Relaxed structures: Yb on AlSb(110)

The contact is strained to fit the semiconductor's face, in one or more orientations, and the learned potential PET-MAD chose the terminations. DFT then relaxed each cell, with the semiconductor's middle held.

A periodic cell with two interfaces (Al25Sb32Yb21), relaxed in r2SCAN:
78
Lattice="0 6.1803 0 -8.7402 0 0 -3.3126 -2.831 43.9061" pbc="T T T"
Al -8.74 0 1.092
Al -4.37 0 1.092
Sb -6.555 1.545 1.092
Sb -2.185 1.545 1.092
Al -6.555 3.09 3.278
Al -2.185 3.09 3.278
Sb -8.74 4.635 3.278
Sb -4.37 4.635 3.278
Al -8.74 0 5.463
Al -4.37 0 5.463
Sb -6.555 1.545 5.463
Sb -2.185 1.545 5.463
Sb -4.388 4.615 7.621
Al -6.555 3.035 7.72
Al -2.188 3.098 7.669
Sb -8.726 4.622 7.653
Al -4.331 -0.058 9.795
Al -8.784 -0.008 9.828
Sb -2.197 1.581 9.9
Sb -6.559 1.524 10.003
Sb -4.316 4.605 12.003
Al -6.727 3.382 12.103
Sb -8.873 4.866 12.115
Al -1.973 2.986 12.229
Yb -4.518 1.399 12.828
Sb -2.058 1.549 14.661
Yb -7.852 -0.022 14.754
Sb -6.5 2.869 14.778
Yb -3.461 4.471 15.027
Yb -4.819 1.413 16.926
Yb -8.877 2.886 16.964
Sb -7.719 0.004 17.787
Sb -2.944 4.098 18.089
Yb -5.68 4.518 19.384
Yb -3.034 1.424 19.996
Yb -9.297 4.672 20.073
Yb -7.006 1.409 20.674
Yb -3.4 4.471 22.154
Yb -9.856 1.366 22.901
Yb -7.442 4.469 23.086
Yb -4.443 1.352 23.703
Sb -7.305 1.483 24.373
Sb -4.944 4.467 24.768
Sb -2.251 1.314 25.835
Yb -2.279 4.406 26.033
Al -8.592 2.676 26.543
Yb -7.224 -0.554 26.571
Yb -5.334 2.539 27.272
Yb -2.421 0.675 28.75
Sb -7.986 1.303 28.965
Al -5.263 -0.737 29.065
Sb -2.951 3.698 29.207
Yb -8.45 -1.822 29.41
Yb -5.332 2.005 30.954
Yb -9.715 1.828 31.54
Sb -6.11 -1.127 31.754
Yb -2.998 -1.268 32.092
Al -8.728 -1.602 32.422
Sb -3.229 1.837 33.773
Al -5.596 0.358 34.006
Sb -7.678 2.1 33.969
Al -9.615 0.205 34.17
Sb -5.459 -1.237 36.197
Al -3.328 3.259 36.155
Sb -9.898 -1.314 36.318
Al -7.659 3.407 36.277
Al -9.868 0.259 38.443
Al -5.498 0.259 38.443
Sb -7.683 1.804 38.443
Sb -3.313 1.804 38.443
Sb -9.868 -1.286 40.628
Sb -5.498 -1.286 40.628
Al -7.683 3.349 40.628
Al -3.313 3.349 40.628
Al -9.868 0.259 42.814
Al -5.498 0.259 42.814
Sb -7.683 1.804 42.814
Sb -3.313 1.804 42.814
